Relaxed surfaces of NaTe4Ni20Ta4Cu4 (P4/mmm)

Miller indices refer to the conventional cell with roughly a = 5.2 Å, c = 18.2 Å. A slab's termination, or an adsorbate's site, needn't be the most stable one. Unless it was free, the lattice is the bulk crystal's, which may come from another functional.

A (211) slab (20 Cu, 5 Na, 100 Ni, 20 Ta and 20 Te atoms), relaxed in r2SCAN with the first 66 atoms held:
165
Lattice="11.5873 0 0 -4.6349 18.3448 0 0 0 27.7084" pbc="T T F"
Ni -1.159 4.587 11.696
Ta 4.635 4.553 11.7
Ni -1.738 17.761 11.77
Ni 4.056 17.761 11.77
Te 2.317 12.477 11.859
Ni 0.58 6.417 12.044
Ni 6.376 6.417 12.048
Cu 4.635 1.171 12.131
Cu 10.429 1.171 12.131
Ni -1.741 14.27 12.214
Ni 4.055 14.27 12.218
Te 2.317 8.21 12.403
Ni 0.579 2.926 12.492
Ni 6.373 2.926 12.492
Ta 0 16.133 12.562
Ni 5.794 16.1 12.566
Ni 2.317 4.733 12.845
Ta 8.111 4.699 12.85
Ni -4.056 17.908 12.92
Ni 1.738 17.908 12.92
Te 5.794 12.623 13.009
Ni 4.055 6.564 13.199
Ni 9.846 6.564 13.195
Cu 2.317 1.317 13.28
Cu 8.111 1.317 13.28
Na 0 10.49 13.28
Ni 1.741 14.416 13.365
Ni 7.533 14.416 13.362
Ni 4.056 3.072 13.641
Ni 9.849 3.072 13.641
Te 5.794 8.357 13.552
Ni -2.317 16.247 13.715
Ta 3.476 16.28 13.711
Ta 0 4.846 13.999
Ni 5.794 4.879 13.995
Ni -0.579 18.054 14.069
Ni 5.214 18.054 14.069
Te -2.317 12.769 14.158
Ni 1.741 6.71 14.347
Ni 7.533 6.71 14.343
Cu 0 1.464 14.43
Cu 5.794 1.464 14.43
Ni -0.58 14.563 14.517
Ni 5.212 14.562 14.513
Te 9.27 8.503 14.701
Ni 1.738 3.218 14.79
Ni 7.532 3.218 14.79
Ni 1.159 16.393 14.865
Ta 6.952 16.426 14.861
Ta 3.476 4.992 15.149
Ni 9.27 5.026 15.144
Ni -2.897 18.201 15.219
Ni 2.897 18.201 15.219
Te 1.159 12.916 15.308
Ni -0.58 6.857 15.498
Ni 5.212 6.856 15.494
Cu 3.476 1.61 15.579
Cu 9.27 1.61 15.579
Na 6.952 10.783 15.579
Ni -2.894 14.709 15.664
Ni 2.898 14.708 15.661
Ni -0.579 3.365 15.94
Ni 5.214 3.365 15.94
Te 1.159 8.649 15.851
Ni 4.635 16.539 16.014
Ta -1.159 16.573 16.01
Te 9.93 5.615 7.22
Ni 4.001 4.944 7.428
Ni 4.025 2.459 8.011
Ni -0.16 3.843 8.263
Ta 5.94 3.889 8.323
Ni 1.731 5.254 8.405
Te 3.295 7.148 8.423
Ni 7.64 5.702 8.538
Ni -0.591 17.15 8.491
Cu 5.657 0.694 8.608
Te 5.328 13.784 8.649
Ni -0.64 14.56 8.598
Cu 0.066 0.738 8.781
Ni 1.741 2.559 9.036
Na -2.378 9.871 8.984
Ni 6.823 15.828 9.128
Ni 7.464 2.268 9.247
Ta 1.3 15.819 9.187
Ta 9.243 4.018 9.412
Ni 3.527 4.18 9.538
Ni 5.277 5.964 9.55
Ni -2.903 17.35 9.479
Ni -0.591 5.954 9.596
Ni 2.83 17.647 9.618
Cu 9.34 0.842 9.714
Ni -2.917 14.438 9.675
Cu 3.434 0.852 9.795
Te 6.936 7.804 9.822
Ni 3.002 14.096 9.917
Te -1.288 12.661 10.126
Ni 5.216 2.555 10.235
Ta 4.619 15.971 10.241
Ni -0.57 2.544 10.266
Ni -1.127 15.881 10.392
Ta 1.144 4.364 10.546
Ni 6.962 4.371 10.569
Ni 0.582 17.658 10.641
Ni 6.368 17.682 10.654
Ni 8.67 6.183 10.843
Ni 2.904 6.254 10.823
Cu 1.228 1.002 10.933
Na 4.649 10.042 10.903
Ni 0.652 14.149 10.932
Ni 6.36 14.147 11.018
Cu 6.928 1.021 11.133
Te -1.115 7.92 11.062
Ni 8.708 2.714 11.394
Ni 2.894 2.754 11.409
Ta -3.506 15.993 11.402
Ni 2.331 15.969 11.445
Ni 11.011 0.039 16.307
Ni 1.154 5.143 16.271
Ta 6.958 5.144 16.309
Ni 5.188 0.008 16.352
Te 4.608 13.142 16.624
Cu 1.176 1.771 16.678
Cu 6.89 1.755 16.731
Ni 2.851 6.978 16.665
Ni 8.702 7.021 16.668
Ni 0.567 14.911 16.829
Ni 6.385 14.888 16.831
Ni 8.658 3.46 17.046
Ni 2.891 3.501 17.118
Ni -3.479 16.734 17.137
Ta 2.323 16.744 17.169
Ni 8.668 0.211 17.448
Ta -1.171 5.19 17.439
Ni 4.607 5.271 17.397
Ni 2.879 0.195 17.527
Cu 10.425 1.914 17.815
Ni 6.479 6.959 17.775
Ni 0.497 7.093 17.759
Te 8.156 13.287 17.779
Cu 4.621 1.904 17.855
Ni -1.768 15.097 18.023
Ni 6.401 3.678 18.143
Ni 4.057 15.09 18.079
Ni 0.622 3.543 18.244
Ni -0.052 16.926 18.266
Ta 5.805 17.026 18.27
Ta 2.163 5.389 18.48
Ni 8.202 5.378 18.545
Na 1.928 12.85 18.493
Ni 6.393 0.255 18.587
Ni 0.626 0.464 18.62
Te 4.25 7.341 18.8
Cu 8.076 2.037 18.93
Cu 2.408 2.069 19.024
Te 9.695 7.4 19.114
Ni 7.444 15.289 19.117
Ni 1.846 15.596 19.199
Ni 9.869 3.665 19.271
Ta -2.473 17.104 19.352
Ni 3.616 17.187 19.431
Ni -0.076 5.52 19.555
Ni 9.909 0.628 19.684
Te -0.379 15.312 20.198
Ni 6.883 17.276 20.423
Te 5.071 15.392 20.531

A (210) slab (20 Cu, 5 Na, 100 Ni, 20 Ta and 20 Te atoms), relaxed in r2SCAN with the first 66 atoms held:
165
Lattice="11.5873 0 0 0 18.1979 0 0 0 25.9089" pbc="T T F"
Cu 2.317 0 10.926
Cu 8.111 0 10.926
Ta 2.317 3.41 10.926
Ni 8.111 3.443 10.926
Te 8.111 6.949 10.926
Na 2.317 9.099 10.926
Te 8.111 11.249 10.926
Ta 2.317 14.788 10.926
Ni 8.111 14.755 10.926
Ni 4.056 1.695 11.506
Ni 9.849 1.695 11.506
Ni 4.058 5.215 11.506
Ni 9.85 5.215 11.503
Ni 4.058 12.983 11.506
Ni 9.85 12.983 11.503
Ni 4.056 16.503 11.506
Ni 9.849 16.503 11.506
Cu 0 0 12.085
Cu 5.794 0 12.085
Ni 0 3.443 12.085
Ta 5.794 3.409 12.085
Te 0 6.949 12.085
Te 0 11.249 12.085
Ni 0 14.755 12.085
Ta 5.794 14.789 12.085
Ni 1.738 1.695 12.664
Ni 7.532 1.695 12.664
Ni 1.737 5.215 12.667
Ni 7.529 5.215 12.663
Ni 1.737 12.983 12.667
Ni 7.529 12.983 12.663
Ni 1.738 16.503 12.664
Ni 7.532 16.503 12.664
Cu 3.476 0 13.244
Cu 9.27 0 13.244
Ni 3.476 3.443 13.244
Ta 9.27 3.41 13.244
Te 3.476 6.949 13.244
Na 9.27 9.099 13.244
Te 3.476 11.249 13.244
Ni 3.476 14.755 13.244
Ta 9.27 14.788 13.244
Ni 5.214 1.695 13.823
Ni 11.008 1.695 13.823
Ni 5.215 5.215 13.82
Ni 11.011 5.215 13.824
Ni 5.215 12.983 13.82
Ni 11.011 12.983 13.824
Ni 5.214 16.503 13.823
Ni 11.008 16.503 13.823
Cu 1.159 0 14.402
Cu 6.952 0 14.402
Ta 1.159 3.409 14.402
Ni 6.952 3.443 14.402
Te 6.952 6.949 14.402
Te 6.952 11.249 14.402
Ta 1.159 14.789 14.402
Ni 6.952 14.755 14.402
Ni 2.897 1.695 14.982
Ni 8.691 1.695 14.982
Ni 2.894 5.215 14.981
Ni 8.69 5.215 14.985
Ni 2.894 12.983 14.981
Ni 8.69 12.983 14.985
Ni 2.897 16.503 14.982
Ni 8.691 16.503 14.982
Te 7.719 5.254 6.789
Te 7.719 12.944 6.789
Te 1.509 5.152 6.905
Te 1.509 13.046 6.905
Cu 3.423 0 7.472
Cu 9.271 0 7.577
Ta 3.569 3.286 7.606
Ni 9.227 3.329 7.564
Ta 3.569 14.912 7.606
Ni 9.227 14.869 7.564
Ni 5.302 4.996 8.014
Ni 5.302 13.202 8.014
Ni 10.965 1.698 8.147
Ni 10.928 5.049 8.124
Ni 10.928 13.148 8.124
Ni 10.965 16.5 8.147
Ni 5.151 1.549 8.202
Ni 5.151 16.648 8.202
Cu 6.994 0 8.515
Cu 1.156 0 8.641
Ta 6.966 3.245 8.597
Ni 1.177 3.355 8.646
Ni 1.177 14.843 8.646
Ta 6.966 14.953 8.597
Na 6.861 9.099 8.744
Ni 2.94 5.113 9.088
Ni 2.94 13.085 9.088
Ni 8.688 1.632 9.237
Ni 2.884 1.651 9.191
Ni 8.679 5.205 9.19
Ni 8.679 12.993 9.19
Ni 2.884 16.546 9.191
Ni 8.688 16.566 9.237
Te 4.573 6.924 9.533
Te 4.573 11.274 9.533
Cu 10.474 0 9.784
Ni 4.657 3.394 9.786
Ta 10.425 3.401 9.771
Ni 4.657 14.803 9.786
Ta 10.425 14.797 9.771
Cu 4.61 0 9.887
Ni 0.592 5.185 10.338
Ni 6.356 5.18 10.333
Ni 0.592 13.012 10.338
Ni 6.356 13.018 10.333
Ni 6.398 1.644 10.383
Ni 0.602 1.687 10.373
Ni 0.602 16.511 10.373
Ni 6.398 16.554 10.383
Cu 10.434 0 15.504
Ni 10.43 3.423 15.544
Ni 10.43 14.775 15.544
Cu 4.548 0 15.613
Ta 4.663 3.401 15.575
Ta 4.663 14.797 15.575
Na 4.492 9.099 15.663
Te 10.424 6.876 15.765
Te 10.424 11.322 15.765
Ni 0.554 1.645 16.14
Ni 6.336 1.625 16.097
Ni 0.554 16.553 16.14
Ni 6.336 16.573 16.097
Ni 6.395 5.181 16.215
Ni 6.395 13.017 16.215
Ni 0.555 5.143 16.301
Ni 0.555 13.055 16.301
Cu 8.103 0 16.623
Ni 2.299 3.373 16.588
Ni 2.299 14.825 16.588
Ta 8.111 3.281 16.701
Ta 8.111 14.917 16.701
Cu 2.348 0 16.771
Ni 9.88 1.516 17.306
Ni 4.054 1.802 17.309
Te 2.497 6.542 17.282
Na 0.546 9.099 17.321
Te 2.497 11.656 17.282
Ni 4.054 16.396 17.309
Ni 9.88 16.682 17.306
Ni 9.745 5.097 17.367
Ni 9.745 13.1 17.367
Ni 4.12 4.705 17.497
Ni 4.12 13.492 17.497
Cu 5.692 0 17.811
Ni 5.948 3.255 17.897
Ta 11.432 3.276 17.862
Ni 5.948 14.943 17.897
Ta 11.432 14.922 17.862
Cu 0.159 0 17.972
Ni 7.575 1.459 18.337
Ni 1.767 1.871 18.321
Ni 1.767 16.327 18.321
Ni 7.575 16.739 18.337
Ni 1.852 4.43 18.55
Ni 1.852 13.768 18.55
Te 7.395 5.225 18.695
Te 7.395 12.973 18.695
Ni 9.114 3.277 18.88
Ni 9.114 14.921 18.88

A (212) slab (20 Cu, 5 Na, 100 Ni, 20 Ta and 20 Te atoms), relaxed in r2SCAN with the first 59 atoms held:
165
Lattice="11.5873 0 0 2.3175 18.7788 0 0 0 26.1288" pbc="T T F"
Ta 1.159 5.306 11.1
Ni 6.952 5.339 11.092
Ni 2.894 7.198 11.215
Ni 8.69 7.199 11.219
Te 10.429 9.022 11.349
Te 2.317 13.475 11.411
Ni 4.055 15.299 11.547
Ni 9.846 15.298 11.543
Ni 5.794 17.158 11.668
Ta 11.587 17.191 11.66
Ni 5.214 0.217 11.798
Ni 11.008 0.217 11.798
Cu 1.159 2.002 11.942
Cu 6.952 2.002 11.942
Ni 2.897 3.787 12.085
Ni 8.691 3.787 12.085
Ta 4.635 5.592 12.223
Ni 10.429 5.625 12.215
Ni 6.376 7.485 12.34
Ni 12.168 7.484 12.336
Te 2.317 9.308 12.472
Te 5.794 13.761 12.534
Ni 7.533 15.584 12.664
Ni 13.328 15.585 12.668
Ni 9.27 17.444 12.791
Ta 3.476 17.477 12.783
Ni 2.897 0.503 12.921
Ni 8.691 0.503 12.921
Cu 4.635 2.288 13.064
Cu 10.429 2.288 13.064
Na 11.587 11.677 13.064
Ni 0.579 4.073 13.208
Ni 6.373 4.073 13.208
Ni 2.317 5.911 13.337
Ta 8.111 5.878 13.346
Ni 4.055 7.771 13.464
Ni 9.846 7.77 13.461
Te 5.794 9.594 13.595
Te 9.27 14.047 13.657
Ni 5.212 15.87 13.789
Ni 11.007 15.871 13.793
Ni 12.746 17.73 13.914
Ta 6.952 17.763 13.906
Ni 0.579 0.789 14.044
Ni 6.373 0.789 14.044
Cu 2.317 2.574 14.187
Cu 8.111 2.574 14.187
Ni 4.056 4.359 14.33
Ni 9.849 4.359 14.33
Ni 5.794 6.197 14.46
Ta 11.587 6.164 14.469
Ni 1.741 8.057 14.585
Ni 7.533 8.056 14.582
Te 9.27 9.88 14.718
Te 12.746 14.333 14.779
Ni 2.898 16.156 14.91
Ni 8.693 16.157 14.914
Ni 4.635 18.016 15.037
Ta 10.429 18.049 15.029
Te 11.952 6.119 6.781
Te 2.655 14.594 6.77
Te 7.158 14.204 7.343
Cu 10.373 0.829 7.552
Ni 0.53 2.571 7.826
Ni 6.321 2.619 7.768
Ni 8.044 4.361 7.824
Ni 9.748 5.974 7.826
Ta 2.302 4.263 7.856
Ni 4.016 6.064 7.916
Ni 4.888 14.836 7.99
Na 9.666 8.751 8.172
Ni 12.185 14.229 8.186
Ni 6.872 16.428 8.366
Ta 12.914 16.506 8.37
Cu 2.388 1.163 8.522
Cu 8.129 1.175 8.61
Ni 8.745 18.077 8.564
Ni 2.85 18.355 8.619
Ni 4.08 2.909 8.806
Ni 9.858 2.919 8.753
Ta 5.866 4.71 8.849
Ni 11.605 4.688 8.909
Ni 1.725 6.506 8.924
Ni 7.598 6.538 8.874
Te 3.436 8.299 8.896
Ni 8.601 14.879 9.238
Ni 2.896 14.831 9.361
Ni 10.543 16.539 9.425
Ta 4.63 16.734 9.397
Na 5.053 12.425 9.567
Ni 6.358 18.498 9.585
Ni 12.115 18.467 9.579
Cu 5.807 1.364 9.687
Cu 11.539 1.485 9.829
Te 10.457 13.433 9.789
Ni 1.769 3.171 9.892
Ni 7.513 3.167 9.887
Ni 3.483 5 9.996
Ta 9.248 4.999 9.967
Ni 5.204 6.877 10.032
Te 6.971 8.624 10.049
Ni 11.01 6.847 10.089
Ni 6.305 15.077 10.376
Ni 12.242 15.081 10.455
Ta 8.095 16.911 10.525
Ni 2.328 16.934 10.58
Ni 9.869 18.704 10.682
Ni 4.094 18.77 10.714
Cu 9.265 1.746 10.849
Cu 3.507 1.729 10.864
Ni 5.242 3.506 10.975
Ni 11.006 3.524 11.019
Ni 9.845 1.056 15.107
Ni 4.034 1.067 15.162
Cu 5.774 2.834 15.255
Cu 11.581 2.841 15.296
Ni 7.505 4.583 15.412
Ni 1.705 4.657 15.442
Ni 9.264 6.427 15.541
Ta 3.495 6.438 15.612
Ni 10.945 8.286 15.67
Ni 5.294 8.257 15.774
Ni 12.162 16.507 16.037
Te 4.617 14.751 16.093
Ni 6.383 16.495 16.104
Ni 8.106 18.367 16.138
Ni 1.752 1.404 16.232
Ni 7.505 1.409 16.243
Ta 2.338 18.359 16.162
Cu 9.31 3.095 16.306
Te 12.746 9.925 16.346
Cu 3.452 3.194 16.395
Ni 5.258 4.857 16.488
Ni 11.047 4.884 16.582
Na 6.524 10.909 16.578
Ta 6.974 6.604 16.746
Ni 1.059 6.786 16.697
Ni 8.673 8.538 16.756
Ni 2.999 8.453 16.911
Te 8.149 15.058 17.227
Ni 9.861 16.846 17.201
Ni 11.568 18.654 17.217
Ni 3.998 16.845 17.268
Ta 5.728 18.672 17.295
Ni 10.989 1.639 17.352
Ni 5.207 1.695 17.375
Cu 1.142 3.383 17.484
Ni 8.769 5.021 17.514
Cu 6.948 3.434 17.641
Ni 2.837 5.236 17.584
Ta 10.277 6.924 17.72
Ni 4.707 6.844 17.799
Ni 10.947 9.213 17.91
Na 1.92 14.639 17.966
Ni 6.69 8.494 18.146
Ni 7.571 17.292 18.213
Ni 1.232 0.27 18.309
Ta 6.967 0.309 18.28
Ni 8.736 1.97 18.306
Ni 13.44 17.421 18.32
Ni 2.97 2.015 18.375
Cu 4.668 3.831 18.496
Te 4.421 9.065 18.832
Te 11.227 17.226 19.344
Te 8.921 8.792 19.357

A (211) slab (20 Cu, 5 Na, 100 Ni, 20 Ta and 20 Te atoms), relaxed in r2SCAN with the first 62 atoms held:
165
Lattice="11.5873 0 0 -4.6349 18.3448 0 0 0 26.3982" pbc="T T F"
Ni -1.741 14.27 11.066
Ni 4.055 14.27 11.07
Ni 0.579 2.926 11.344
Ni 6.373 2.926 11.344
Te 2.317 8.21 11.255
Ta 0 16.133 11.414
Ni 5.794 16.1 11.418
Ni 2.317 4.733 11.698
Ta 8.111 4.699 11.702
Ni -4.056 17.908 11.772
Ni 1.738 17.908 11.772
Te 5.794 12.623 11.861
Ni 9.846 6.564 12.048
Cu 2.317 1.317 12.133
Cu 8.111 1.317 12.133
Ni 4.055 6.564 12.051
Na 0 10.49 12.133
Ni 1.741 14.416 12.218
Ni 7.533 14.416 12.214
Te 5.794 8.357 12.404
Ni 4.056 3.072 12.493
Ni 9.849 3.072 12.493
Ni -2.317 16.247 12.568
Ta 3.476 16.28 12.563
Ni 5.794 4.879 12.847
Ta 0 4.846 12.851
Ni -0.579 18.054 12.922
Ni 5.214 18.054 12.922
Te -2.317 12.769 13.011
Ni 1.741 6.71 13.199
Ni 7.533 6.71 13.195
Cu 0 1.464 13.282
Cu 5.794 1.464 13.282
Ni -0.58 14.563 13.369
Ni 5.212 14.562 13.365
Ni 1.738 3.218 13.643
Ni 7.532 3.218 13.643
Te 9.27 8.503 13.554
Ni 1.159 16.393 13.717
Ta 6.952 16.426 13.713
Ta 3.476 4.992 14.001
Ni 9.27 5.026 13.997
Ni -2.897 18.201 14.071
Ni 2.897 18.201 14.071
Te 1.159 12.916 14.16
Ni 5.212 6.856 14.347
Cu 3.476 1.61 14.432
Cu 9.27 1.61 14.432
Ni -0.58 6.857 14.35
Na 6.952 10.783 14.432
Ni -2.894 14.709 14.517
Ni 2.898 14.708 14.513
Te 1.159 8.649 14.703
Ni -0.579 3.365 14.792
Ni 5.214 3.365 14.792
Ni 4.635 16.539 14.867
Ta -1.159 16.573 14.862
Ni 1.159 5.172 15.146
Ni 5.214 0.002 15.221
Ni 11.008 0.002 15.22
Ta 6.952 5.139 15.15
Te 4.635 13.062 15.309
Te 7.331 13.842 6.669
Te 1.886 6.028 7.307
Ni 7.457 5.165 7.446
Cu 5.829 0.779 7.639
Cu -0.079 0.596 7.685
Ni -0.588 14.181 7.728
Ni 5.138 14.023 7.821
Ni 1.678 2.32 8.036
Ni 7.484 2.628 7.998
Ta 1.222 15.759 8.11
Ni 6.935 15.845 8.054
Ni 3.336 4.14 8.262
Ta 9.425 4.098 8.295
Na 3.834 8.415 8.297
Te 6.864 7.45 8.388
Ni -2.859 17.503 8.438
Ni 5.203 5.616 8.484
Ni 2.811 17.562 8.517
Cu 9.2 0.897 8.571
Ni -0.474 5.962 8.566
Cu 3.567 0.909 8.726
Ni 2.929 14.141 8.746
Ni -2.868 14.173 8.719
Na 7.28 11.523 8.927
Ni 5.211 2.733 8.994
Ni -0.586 2.493 9.111
Ta 4.643 15.96 9.097
Ni -1.131 15.917 9.167
Ta 1.144 4.281 9.383
Te -1.213 12.395 9.389
Ni 6.997 4.358 9.522
Ni 0.583 17.652 9.486
Ni 8.747 6.147 9.576
Ni 6.32 17.689 9.564
Ni 2.874 6.217 9.731
Cu 1.2 0.983 9.878
Cu 6.94 1.099 9.863
Te -1.164 7.956 9.922
Ni 0.603 14.14 9.858
Ni 6.358 14.19 9.931
Ni 2.906 2.741 10.237
Ni 8.745 2.746 10.21
Ta -3.486 16.03 10.251
Ni 2.319 15.972 10.317
Ta 4.615 4.549 10.54
Te 2.375 12.492 10.511
Ni -1.151 4.565 10.56
Ni -1.695 17.785 10.661
Ni 4.06 17.812 10.655
Ni 6.393 6.423 10.812
Ni 0.576 6.398 10.9
Cu 4.666 1.208 10.982
Cu 10.426 1.169 11.059
Cu 1.153 1.76 15.523
Ni 2.917 6.989 15.493
Ni 8.691 6.97 15.507
Cu 6.928 1.743 15.579
Ni 0.558 14.879 15.674
Ni 6.39 14.854 15.656
Ni 2.894 3.441 15.911
Ni 8.661 3.508 15.905
Ni -3.491 16.712 16
Ta 2.319 16.728 16.026
Te 4.718 8.82 16.058
Ni 2.872 0.183 16.335
Ni 8.68 0.178 16.334
Ta -1.139 5.265 16.297
Ni 4.623 5.285 16.257
Te 8.167 13.247 16.588
Cu 4.66 1.884 16.675
Cu 10.411 1.927 16.698
Ni 0.614 7.141 16.668
Ni 6.376 7.099 16.716
Ni 4.047 14.972 16.805
Ni -1.788 15.087 16.872
Ni 0.6 3.552 17.067
Ni 6.357 3.631 17.099
Ni -0.013 16.855 17.121
Ta 5.793 16.938 17.178
Ni 0.581 0.38 17.426
Ta 2.304 5.276 17.424
Ni 8.104 5.365 17.414
Na 2.097 9.926 17.421
Ni 6.391 0.262 17.49
Ni -1.631 7.121 17.711
Cu 8.101 2.069 17.775
Ni 3.976 7.174 17.799
Cu 2.319 2.027 17.942
Ni 1.832 15.276 17.87
Ni 7.461 15.282 17.939
Ni 4.092 3.688 18.144
Ni 9.907 3.789 18.103
Ni 3.545 17.018 18.237
Ta -2.385 17.152 18.198
Ni 4.05 0.419 18.458
Ni 9.846 0.518 18.483
Ni 0.069 5.504 18.483
Ta 5.668 5.534 18.454
Te 7.797 7.392 18.887
Te -0.38 15.223 19.019
Te 1.552 7.43 19.23
Te 5.031 15.134 19.174
Ni 3.435 5.615 19.544

A (100) slab (8 Cu, 2 Na, 40 Ni, 8 Ta and 8 Te atoms), relaxed in r2SCAN with the first 33 atoms held:
66
Lattice="5.182 0 0 0 18.1979 0 0 0 23.9686" pbc="T T F"
Cu 0 0 10.041
Cu 2.591 0 10.041
Ni 0 3.443 10.041
Ta 2.591 3.409 10.041
Te 0 6.949 10.041
Te 0 11.249 10.041
Ni 0 14.755 10.041
Ta 2.591 14.789 10.041
Ni 1.295 1.695 11.337
Ni 3.887 1.695 11.337
Ni 1.298 5.215 11.334
Ni 3.884 5.215 11.334
Ni 1.298 12.983 11.334
Ni 3.884 12.983 11.334
Ni 1.295 16.503 11.337
Ni 3.887 16.503 11.337
Cu 0 0 12.632
Cu 2.591 0 12.632
Ta 0 3.41 12.632
Ni 2.591 3.443 12.632
Te 2.591 6.949 12.632
Na 0 9.099 12.632
Te 2.591 11.249 12.632
Ta 0 14.788 12.632
Ni 2.591 14.755 12.632
Ni 1.295 1.695 13.927
Ni 3.887 1.695 13.927
Ni 1.298 5.215 13.93
Ni 3.884 5.215 13.93
Ni 1.298 12.983 13.93
Ni 3.884 12.983 13.93
Ni 1.295 16.503 13.927
Ni 3.887 16.503 13.927
Te 2.591 5.517 6.523
Te 2.591 12.681 6.523
Cu 0 0 7.448
Cu 2.591 0 7.566
Ni 2.591 3.324 7.553
Ta 0 3.394 7.62
Ta 0 14.804 7.62
Ni 2.591 14.874 7.553
Na 0 9.099 7.798
Ni 1.26 1.665 8.746
Ni 3.922 1.665 8.746
Ni 1.282 5.189 8.729
Ni 3.9 5.189 8.729
Ni 1.282 13.009 8.729
Ni 3.9 13.009 8.729
Ni 1.26 16.533 8.746
Ni 3.922 16.533 8.746
Cu 0 0 15.196
Ni 0 3.418 15.166
Ta 2.591 3.417 15.196
Ni 0 14.78 15.166
Ta 2.591 14.781 15.196
Cu 2.591 0 15.328
Te 0 5.791 16.143
Te 0 12.407 16.143
Ni 1.264 1.711 16.416
Ni 3.918 1.711 16.416
Ni 1.264 16.487 16.416
Ni 3.918 16.487 16.416
Ni 1.372 3.969 17.197
Ni 3.81 3.969 17.197
Ni 1.372 14.229 17.197
Ni 3.81 14.229 17.197

A (101) slab (12 Cu, 3 Na, 60 Ni, 12 Ta and 12 Te atoms), relaxed in r2SCAN with the first 40 atoms held:
99
Lattice="5.182 0 0 0 18.9213 0 0 0 29.6588" pbc="T T F"
Ta 0 12.804 12.089
Ni 2.591 12.771 12.08
Ni 1.295 18.068 12.241
Ni 3.887 18.068 12.241
Te 0 4.554 12.434
Ni 1.298 10.712 12.843
Ni 3.884 10.712 12.843
Cu 0 16.083 13.023
Cu 2.591 16.083 13.023
Ni 1.298 2.532 13.203
Ni 3.884 2.532 13.203
Te 0 8.69 13.612
Ni 1.295 14.098 13.805
Ni 3.887 14.098 13.805
Ta 0 0.441 13.957
Ni 2.591 0.473 13.966
Ni 0 12.062 14.572
Ta 2.591 12.094 14.581
Ni 1.295 17.358 14.733
Ni 3.887 17.358 14.733
Te 2.591 3.844 14.926
Ni 1.298 10.004 15.331
Ni 3.884 10.004 15.331
Na 0 5.913 15.515
Cu 0 15.373 15.515
Cu 2.591 15.373 15.515
Ni 1.298 1.822 15.699
Ni 3.884 1.822 15.699
Te 2.591 7.981 16.104
Ni 1.295 13.388 16.297
Ni 3.887 13.388 16.297
Ta 2.591 18.652 16.448
Ni 0 18.685 16.458
Ta 0 11.384 17.073
Ni 2.591 11.352 17.064
Ni 1.295 16.649 17.225
Ni 3.887 16.649 17.225
Te 0 3.135 17.418
Ni 1.298 9.293 17.826
Ni 3.884 9.293 17.826
Te 0 2.607 6.342
Ni 1.379 13.648 7.525
Ni 3.803 13.648 7.525
Te 0 11.615 7.982
Ni 1.329 3.66 8.134
Ni 3.853 3.66 8.134
Cu 0 17.578 8.065
Na 0 6.274 8.214
Cu 2.591 17.515 8.161
Ta 0 1.706 8.943
Ni 1.244 15.602 8.873
Ni 3.938 15.602 8.873
Ni 2.591 1.757 9.079
Te 2.591 5.206 9.587
Ni 0 13.594 9.645
Ta 2.591 13.593 9.607
Ni 1.276 18.711 9.799
Ni 3.906 18.711 9.799
Ni 1.265 11.508 10.302
Ni 3.917 11.508 10.302
Ni 1.274 3.216 10.646
Ni 3.908 3.216 10.646
Cu 2.591 16.744 10.551
Cu 0 16.776 10.589
Te 2.591 9.529 10.959
Ta 2.591 1.152 11.447
Ni 1.303 14.812 11.367
Ni 3.879 14.812 11.367
Ni 0 1.189 11.495
Cu 0 14.676 17.963
Cu 2.591 14.66 17.956
Ni 1.311 1.121 18.235
Ni 3.871 1.121 18.235
Te 0 7.225 18.746
Ni 1.301 12.71 18.744
Ni 3.881 12.71 18.744
Ni 2.591 17.977 18.905
Ta 0 17.957 19.001
Ni 0 10.699 19.538
Ta 2.591 10.743 19.592
Ni 1.318 15.913 19.642
Ni 3.864 15.913 19.642
Te 2.591 2.325 20.22
Ni 1.287 8.666 20.347
Ni 3.895 8.666 20.347
Na 0 4.289 20.398
Cu 0 13.96 20.411
Cu 2.591 13.947 20.504
Ni 1.268 0.295 20.751
Ni 3.914 0.295 20.751
Ni 1.272 12.036 21.274
Ni 3.91 12.036 21.274
Ta 2.591 17.189 21.319
Ni 0 17.232 21.396
Ta 0 10.039 21.89
Ni 2.591 10.145 21.986
Ni 1.281 15.259 22.022
Ni 3.901 15.259 22.022
Te 2.591 7.758 22.4
